Relaxed surfaces of HfZrN2 (P4/mmm)

Miller indices refer to the conventional cell with roughly a = 3.2 Å, c = 4.6 Å. A slab's termination, or an adsorbate's site, needn't be the most stable one. Unless it was free, the lattice is the bulk crystal's, which may come from another functional.

A (110) slab (4 Hf, 8 N and 4 Zr atoms), relaxed in r2SCAN:
16
Lattice="4.5558 0 0 0 4.556 0 0 0 21.8337" pbc="T T F"
N 0 2.278 7.436
N 2.278 0 7.502
Hf 0 0 7.63
Zr 2.278 2.278 7.599
N 0 0 9.722
N 2.278 2.278 9.71
Hf 2.278 0 9.842
Zr 0 2.278 9.824
Hf 0 0 11.992
Zr 2.278 2.278 12.009
N 2.278 0 12.111
N 0 2.278 12.124
Hf 2.278 0 14.204
Zr 0 2.278 14.235
N 0 0 14.331
N 2.278 2.278 14.398

A (110) slab with H added as an adsorbate (1 H, 8 Hf, 16 N and 8 Zr atoms), relaxed in r2SCAN with the first 16 atoms held:
33
Lattice="4.5558 4.556 0 -4.5558 4.556 0 0 0 21.8337" pbc="T T F"
N 0 2.278 6.186
N 0 6.834 6.186
Zr -2.278 2.278 6.349
Zr 2.278 2.278 6.349
N -2.278 4.556 6.252
N 2.278 4.556 6.252
Hf 0 0 6.38
Hf 0 4.556 6.38
N 0 0 8.472
N -2.278 2.278 8.46
N 2.278 2.278 8.46
N 0 4.556 8.472
Zr 0 2.278 8.574
Hf -2.278 4.556 8.592
Hf 2.278 4.556 8.592
Zr 0 6.834 8.574
Zr -2.278 2.304 10.749
Hf -4.525 4.556 10.745
Hf -0.031 4.556 10.745
Zr -2.278 6.808 10.749
N -0.001 2.278 10.894
N -2.278 4.556 10.868
N 2.278 4.556 10.879
N 0 6.834 10.894
Hf 2.278 4.556 12.946
Zr 0 2.278 13.007
N 0.011 4.556 13.039
N 4.546 4.556 13.039
Zr 0 6.834 13.007
N 2.278 2.296 13.095
N 2.278 6.816 13.094
Hf -2.278 4.556 13.179
H -2.276 4.556 15.079

A (110) slab with H added as an adsorbate (1 H, 8 Hf, 16 N and 8 Zr atoms), relaxed in r2SCAN with the first 16 atoms held:
33
Lattice="4.5558 4.556 0 -4.5558 4.556 0 0 0 21.8337" pbc="T T F"
N 0 2.278 6.186
N 0 6.834 6.186
Zr -2.278 2.278 6.349
Zr 2.278 2.278 6.349
N -2.278 4.556 6.252
N 2.278 4.556 6.252
Hf 0 0 6.38
Hf 0 4.556 6.38
N 0 0 8.472
N -2.278 2.278 8.46
N 2.278 2.278 8.46
N 0 4.556 8.472
Zr 0 2.278 8.574
Hf -2.278 4.556 8.592
Hf 2.278 4.556 8.592
Zr 0 6.834 8.574
Hf 0 0.035 10.745
Zr -2.252 2.278 10.748
Zr 2.252 2.278 10.748
Hf 0 4.521 10.745
N 0 2.278 10.892
N -2.278 4.556 10.871
N 2.278 4.556 10.871
N 0 6.834 10.904
Hf -2.278 4.555 12.963
N 0 4.556 13.04
Hf 2.278 4.555 12.963
Zr 0 6.835 12.985
N 0 9.11 13.039
N -2.271 6.833 13.093
N 2.271 6.833 13.093
Zr 0 2.276 13.242
H 0 2.276 15.173
